Relaxed structures: P-6m2 NbN(10-11) on Pnma GdScO3(001)

4 cells of NbN(10-11) on 1 of GdScO3(001), with [1-210] along [100]; the film is strained by +2.9% and −2.6% in the plane and −0.1% along its normal. The learned potential PET-MAD placed the film on the substrate, for up to three pairs of terminations. DFT then relaxed up to 6 Å on each side of the interface, with the rest of the substrate held and the rest of the film rigid, and the same atoms of each slab alone.

The interface (14 Gd, 28 N, 28 Nb, 42 O and 14 Sc atoms), relaxed in r2SCAN+rVV10:
126
Lattice="5.7402 0 0 0 7.9097 0 0 0 44.8" pbc="T T F"
O 2.095 0.186 6.735
O 2.091 3.765 6.729
O 0.332 5.931 6.99
Gd 3.09 1.98 7.461
Sc 0.225 3.996 7.506
Gd 2.606 5.934 7.51
Sc 0.225 7.867 7.511
O 5.368 1.976 7.781
O 4.079 4.5 8.574
O 4.083 7.359 8.576
O 1.089 4.39 9.263
O 1.095 7.461 9.261
O 2.531 1.977 9.531
Gd 5.375 5.927 10.042
Sc 2.909 3.97 10.204
Sc 2.911 7.892 10.205
Gd 0.374 1.979 10.317
O 3.208 5.932 10.909
O 4.622 0.579 11.248
O 4.623 3.38 11.247
O 1.757 0.512 11.862
O 1.757 3.443 11.862
O 0.299 5.932 12.223
Gd 3.228 1.977 12.803
Sc 0 0 12.903
Sc 0 3.955 12.903
Gd 2.512 5.932 13.002
O 5.441 1.977 13.583
O 3.983 4.467 13.944
O 3.983 7.398 13.944
O 1.113 4.467 14.588
O 1.113 7.398 14.588
O 2.571 1.977 14.948
Gd 5.382 5.932 15.529
Sc 2.87 0 15.628
Sc 2.87 3.955 15.628
Gd 0.358 1.977 15.728
O 3.169 5.932 16.308
O 4.627 0.512 16.669
O 4.627 3.443 16.669
O 1.757 0.512 17.313
O 1.757 3.443 17.313
O 0.299 5.932 17.674
Gd 3.228 1.977 18.255
Sc 0 0 18.354
Sc 0 3.955 18.354
Gd 2.512 5.932 18.454
O 5.441 1.977 19.034
O 3.983 4.467 19.395
O 3.983 7.398 19.395
O 1.123 4.487 20.025
O 1.127 7.409 20.041
O 2.587 1.961 20.386
Gd 5.372 5.951 21.011
Sc 2.879 0.021 21.072
Sc 2.872 3.957 21.078
Gd 0.351 1.971 21.163
O 3.153 5.94 21.802
O 4.732 0.328 21.984
O 4.62 3.547 22.187
O 1.698 3.255 22.573
O 1.83 0.461 22.865
O 0.374 5.942 23.233
Sc 5.719 0.052 23.702
Sc 0.191 3.884 23.731
Gd 2.571 6.262 23.942
Gd 3.16 2.182 23.985
O 5.402 1.964 24.237
O 3.729 0.073 24.967
O 2.128 4.2 24.994
Nb 5.182 0.581 26.541
Nb 2.273 0.503 26.611
Nb 0.83 4.53 26.623
Nb 3.723 4.504 26.588
N 3.68 2.268 26.821
N 0.859 2.194 26.927
N 2.298 6.214 26.888
N 5.16 6.166 26.931
Nb 5.147 2.707 28.438
Nb 2.279 2.704 28.451
Nb 0.844 6.672 28.462
Nb 3.729 6.662 28.456
N 5.149 0.449 28.729
N 3.719 4.404 28.747
N 2.282 0.451 28.755
N 0.847 4.396 28.76
Nb 0.845 0.954 30.366
Nb 3.718 0.952 30.359
Nb 2.283 4.903 30.364
Nb 5.152 4.903 30.368
N 2.282 2.632 30.672
N 5.151 2.633 30.665
N 0.846 6.589 30.672
N 3.719 6.587 30.672
Nb 0.847 3.142 32.268
Nb 3.717 3.142 32.268
Nb 2.282 7.097 32.268
Nb 5.152 7.097 32.268
N 0.847 0.874 32.581
N 3.718 0.874 32.581
N 2.282 4.829 32.581
N 5.153 4.829 32.581
Nb 2.283 1.386 34.176
Nb 5.153 1.386 34.176
Nb 0.848 5.34 34.176
Nb 3.718 5.34 34.176
N 0.847 3.064 34.482
N 3.717 3.064 34.482
N 2.282 7.019 34.482
N 5.152 7.019 34.482
Nb 2.283 3.566 36.099
Nb 5.153 3.566 36.099
Nb 0.848 7.521 36.099
Nb 3.718 7.521 36.099
N 2.283 1.309 36.39
N 5.153 1.309 36.39
N 0.848 5.264 36.39
N 3.718 5.264 36.39
Nb 0.852 1.873 37.969
Nb 3.722 1.873 37.969
Nb 2.287 5.828 37.969
Nb 5.157 5.828 37.969
N 2.282 3.382 38.208
N 5.152 3.382 38.208
N 0.847 7.337 38.208
N 3.717 7.337 38.208

The strained slab of P-6m2 NbN(10-11) alone (28 N and 28 Nb atoms), relaxed in r2SCAN+rVV10:
56
Lattice="5.7402 0 0 0 7.9097 0 0 0 25.6" pbc="T T F"
Nb 2.33 0.59 6.972
Nb 5.201 0.59 6.972
Nb 0.895 4.544 6.972
Nb 3.765 4.544 6.972
N 0.895 2.31 7.301
N 3.765 2.311 7.301
N 2.33 6.266 7.301
N 5.2 6.266 7.301
Nb 2.33 2.782 8.835
Nb 5.201 2.782 8.835
Nb 0.895 6.736 8.835
Nb 3.765 6.736 8.835
N 2.33 0.528 9.119
N 5.201 0.528 9.119
N 0.895 4.483 9.119
N 3.765 4.483 9.119
Nb 0.895 1.01 10.746
Nb 3.765 1.01 10.746
Nb 2.33 4.964 10.746
Nb 5.2 4.964 10.746
N 2.33 2.696 11.053
N 5.2 2.696 11.053
N 0.895 6.651 11.053
N 3.765 6.651 11.053
Nb 0.895 3.203 12.65
Nb 3.765 3.203 12.65
Nb 2.33 7.158 12.65
Nb 5.2 7.158 12.65
N 0.895 0.935 12.962
N 3.765 0.935 12.962
N 2.33 4.89 12.962
N 5.2 4.89 12.962
Nb 2.331 1.447 14.558
Nb 5.201 1.447 14.558
Nb 0.896 5.401 14.558
Nb 3.766 5.401 14.558
N 0.895 3.125 14.864
N 3.765 3.125 14.864
N 2.33 7.08 14.864
N 5.2 7.08 14.864
Nb 2.331 3.627 16.48
Nb 5.201 3.627 16.48
Nb 0.896 7.582 16.48
Nb 3.766 7.582 16.48
N 2.33 1.37 16.772
N 5.201 1.37 16.772
N 0.895 5.325 16.772
N 3.766 5.325 16.772
Nb 0.9 1.934 18.351
Nb 3.77 1.934 18.351
Nb 2.335 5.889 18.351
Nb 5.205 5.889 18.351
N 2.329 3.443 18.59
N 5.2 3.443 18.59
N 0.894 7.398 18.59
N 3.765 7.398 18.59
